Relaxed surfaces of LaGa6 (C2/m)

Miller indices refer to the conventional cell with roughly a = 6.1 Å, b = 6.1 Å, c = 7.7 Å, beta = 90.1°. A slab's termination, or an adsorbate's site, needn't be the most stable one. Unless it was free, the lattice is the bulk crystal's, which may come from another functional.

A (201) slab (18 Ga and 3 La atoms), relaxed in r2SCAN with the first 11 atoms held:
21
Lattice="6.1278 0 0 3.0639 8.2458 0 0 0 22.0973" pbc="T T F"
Ga 6.128 0.023 6.61
Ga 4.836 6.577 7.048
Ga 7.42 6.577 7.048
La 3.064 1.239 7.118
Ga 6.128 2.402 7.196
Ga 1.789 4.174 7.293
Ga 4.339 4.174 7.293
Ga 6.128 7.114 9.317
Ga 1.299 2.875 9.736
Ga 4.829 2.875 9.736
La 0 0 9.799
Ga 7.895 5.377 9.842
Ga 4.359 5.378 9.853
Ga 3.066 1.133 10.275
Ga 4.844 4.081 12.307
Ga 7.382 4.08 12.283
Ga 3.053 5.847 12.378
Ga 1.782 1.687 12.548
Ga 4.357 1.673 12.545
La 6.125 7.01 12.466
Ga 3.074 8.233 12.964
